Relaxed structures: R-3c Ti2O3(01-12) on Cm AlGa3N4(010) [wurtzite (11-20)]

2 cells of Ti2O3(01-12) on 1 of AlGa3N4(010), with [01-1-1] along [001]; the film is strained by +0.9% and +0.5% in the plane and −0.4% along its normal. The learned potential PET-MAD placed the film on the substrate, for up to three pairs of terminations. DFT then relaxed up to 6 Å on each side of the interface, with the rest of the substrate held and the rest of the film rigid, and the same atoms of each slab alone.

The interface (12 Al, 36 Ga, 48 N, 48 O and 32 Ti atoms), relaxed in r2SCAN+rVV10:
176
Lattice="5.4754 0 0 0.0009 10.2742 0 0 0 46.08" pbc="T T F"
N 0.877 0.645 6.907
N 0.904 5.853 6.949
N 2.756 3.216 7.015
N 2.712 8.364 6.963
Ga 1.083 2.449 7.172
Ga 2.538 5.029 7.156
Al 1.093 7.612 7.19
Ga 2.558 10.172 7.159
Ga 5.45 0.002 8.476
N 3.646 0.691 8.516
Al 3.665 2.589 8.508
N 5.436 3.203 8.526
Ga 5.462 5.155 8.476
N 3.65 5.781 8.518
Ga 3.67 7.72 8.487
N 0.036 8.324 8.541
Ga 2.737 0.014 10.133
N 0.9 0.633 10.096
Ga 0.919 2.582 10.133
N 2.783 3.173 10.114
Ga 2.731 5.136 10.127
N 0.909 5.814 10.101
Al 0.922 7.716 10.133
N 2.714 8.336 10.109
N 3.658 0.689 11.69
Al 3.653 2.587 11.69
N 5.441 3.205 11.69
Ga 0.01 5.158 11.69
N 3.652 5.774 11.69
Ga 3.652 7.718 11.69
N 0.042 8.312 11.69
Ga 0.001 10.273 11.69
Ga 2.747 0.021 13.27
N 0.914 0.637 13.27
Ga 0.914 2.581 13.27
N 2.779 3.175 13.27
Ga 2.738 5.136 13.27
N 0.921 5.827 13.27
Al 0.916 7.724 13.27
N 2.704 8.342 13.27
N 3.658 0.689 14.851
Al 3.653 2.587 14.851
N 5.441 3.205 14.851
Ga 0.01 5.158 14.851
N 3.652 5.774 14.851
Ga 3.652 7.718 14.851
N 0.042 8.312 14.851
Ga 0.001 10.273 14.851
Ga 2.747 0.021 16.432
N 0.914 0.637 16.432
Ga 0.914 2.581 16.432
N 2.779 3.175 16.432
Ga 2.738 5.136 16.432
N 0.921 5.827 16.432
Al 0.916 7.724 16.432
N 2.704 8.342 16.432
N 3.658 0.689 18.013
Al 3.653 2.587 18.013
N 5.441 3.205 18.013
Ga 0.01 5.158 18.013
N 3.652 5.774 18.013
Ga 3.652 7.718 18.013
N 0.042 8.312 18.013
Ga 0.001 10.273 18.013
Ga 2.746 0.024 19.599
N 0.913 0.637 19.592
Ga 0.917 2.58 19.585
N 2.777 3.177 19.59
Ga 2.739 5.136 19.598
N 0.923 5.822 19.592
Al 0.919 7.722 19.583
N 2.706 8.346 19.589
N 0.039 8.31 21.149
N 3.65 0.687 21.186
Al 3.661 2.59 21.166
N 5.449 3.202 21.156
Ga 0.002 5.149 21.159
N 3.645 5.779 21.185
Ga 3.657 7.723 21.16
Ga 5.468 10.267 21.163
Ga 0.932 2.56 22.735
N 2.77 3.203 22.733
N 0.913 5.811 22.749
Al 0.918 7.706 22.731
N 2.683 8.37 22.731
Ga 2.728 0.045 22.792
N 0.902 0.628 22.75
Ga 2.723 5.152 22.782
Ga 5.415 5.076 24.238
Ga 3.678 7.732 24.222
N 0.015 8.263 24.224
Ga 5.391 10.217 24.249
Al 3.691 2.632 24.259
N 5.457 3.128 24.251
N 3.612 0.765 24.364
N 3.614 5.834 24.364
O 3.499 3.587 25.834
O 0.946 4.91 25.862
O 3.547 8.79 25.889
O 0.949 10.044 25.859
Ti 2.884 0.336 26.291
Ti 2.886 5.451 26.29
Ti 0.152 8.161 26.345
Ti 0.15 3.017 26.355
O 1.724 7.145 26.947
O 4.453 1.39 26.993
O 1.709 2.004 26.969
O 4.445 6.529 26.981
Ti 0.602 0.434 27.726
Ti 3.322 2.962 27.73
Ti 0.602 5.587 27.721
Ti 3.323 8.095 27.736
O 5.143 3.818 28.146
O 2.414 4.732 28.156
O 5.147 8.941 28.152
O 2.423 9.871 28.16
O 0.564 6.387 29.549
O 0.561 1.248 29.551
O 3.3 2.153 29.552
O 3.303 7.288 29.556
Ti 2.407 0.407 30.007
Ti 5.142 2.994 30.002
Ti 2.405 5.54 30.005
Ti 5.146 8.133 30.007
O 1.306 3.951 30.698
O 4.043 4.587 30.701
O 1.308 9.089 30.699
O 4.043 9.723 30.702
Ti 0.196 0.409 31.386
Ti 2.935 2.985 31.391
Ti 0.196 5.546 31.386
Ti 2.936 8.122 31.391
O 2.037 1.238 31.859
O 4.78 2.177 31.855
O 2.037 6.375 31.859
O 4.781 7.314 31.855
O 2.93 3.81 33.23
O 0.201 4.748 33.227
O 2.93 8.947 33.23
O 0.201 9.885 33.227
Ti 2.038 0.442 33.699
Ti 4.775 3.001 33.694
Ti 2.039 5.579 33.699
Ti 4.775 8.139 33.694
O 3.688 1.381 34.391
O 0.937 2.037 34.396
O 3.688 6.518 34.391
O 0.937 7.174 34.396
Ti 5.31 0.403 35.057
Ti 2.572 3.017 35.055
Ti 5.311 5.54 35.057
Ti 2.573 8.154 35.055
O 4.405 3.808 35.563
O 1.668 4.751 35.563
O 4.405 8.945 35.563
O 1.669 9.888 35.563
O 5.251 1.241 36.875
O 2.517 2.173 36.872
O 5.252 6.378 36.875
O 2.518 7.311 36.872
Ti 1.594 0.432 37.458
Ti 4.331 2.986 37.456
Ti 1.595 5.569 37.458
Ti 4.332 8.123 37.456
O 0.459 3.981 38.186
O 3.196 4.574 38.195
O 0.46 9.118 38.186
O 3.196 9.712 38.195
Ti 4.78 0.612 38.663
Ti 2.041 2.808 38.659
Ti 4.781 5.749 38.663
Ti 2.041 7.946 38.659
O 1.01 1.282 39.215
O 3.746 2.137 39.213
O 1.01 6.419 39.215
O 3.747 7.274 39.213

The strained slab of R-3c Ti2O3(01-12) alone (48 O and 32 Ti atoms), relaxed in r2SCAN+rVV10:
80
Lattice="5.4754 0 0 0.0009 10.2742 0 0 0 26.88" pbc="T T F"
O 3.785 3.847 6.782
O 1.049 4.678 6.777
O 3.787 8.985 6.78
O 1.049 9.816 6.78
Ti 2.783 0.249 7.317
Ti 0.046 3.141 7.317
Ti 2.783 5.388 7.317
Ti 0.046 8.276 7.317
O 4.405 1.38 7.799
O 1.667 2.01 7.798
O 4.405 6.517 7.797
O 1.668 7.147 7.797
Ti 0.551 0.422 8.543
Ti 3.288 2.966 8.544
Ti 0.552 5.559 8.542
Ti 3.289 8.104 8.543
O 5.094 3.811 9.106
O 2.358 4.715 9.105
O 5.096 8.948 9.105
O 2.358 9.853 9.106
O 0.529 1.23 10.425
O 3.267 2.159 10.426
O 0.529 6.367 10.425
O 3.267 7.296 10.425
Ti 2.37 0.429 10.926
Ti 5.109 2.96 10.926
Ti 2.37 5.567 10.925
Ti 5.109 8.097 10.926
O 1.259 3.94 11.6
O 3.994 4.584 11.601
O 1.259 9.077 11.6
O 3.995 9.721 11.6
Ti 0.151 0.402 12.28
Ti 2.891 2.978 12.285
Ti 0.152 5.539 12.28
Ti 2.891 8.115 12.285
O 4.736 2.17 12.75
O 4.736 7.307 12.75
O 1.992 1.231 12.753
O 1.993 6.368 12.753
O 2.885 3.803 14.124
O 0.156 4.741 14.121
O 2.886 8.94 14.124
O 0.157 9.878 14.121
Ti 1.994 0.435 14.593
Ti 4.73 2.994 14.588
Ti 1.994 5.572 14.593
Ti 4.731 8.132 14.588
O 3.643 1.374 15.285
O 0.892 2.03 15.29
O 3.644 6.511 15.285
O 0.893 7.167 15.29
Ti 2.528 3.01 15.949
Ti 2.528 8.147 15.949
Ti 5.266 0.396 15.952
Ti 5.266 5.534 15.952
O 4.36 3.801 16.458
O 1.624 4.744 16.457
O 4.361 8.938 16.458
O 1.624 9.881 16.457
O 5.207 1.234 17.77
O 2.473 2.167 17.766
O 5.207 6.371 17.77
O 2.473 7.304 17.766
Ti 1.55 0.425 18.352
Ti 4.286 2.979 18.35
Ti 1.55 5.562 18.352
Ti 4.287 8.116 18.35
O 0.415 3.974 19.08
O 3.151 4.567 19.089
O 0.415 9.111 19.08
O 3.152 9.705 19.089
Ti 4.736 0.605 19.558
Ti 1.996 2.801 19.553
Ti 4.736 5.742 19.558
Ti 1.996 7.939 19.553
O 0.965 1.275 20.109
O 3.701 2.13 20.108
O 0.966 6.412 20.109
O 3.702 7.267 20.108
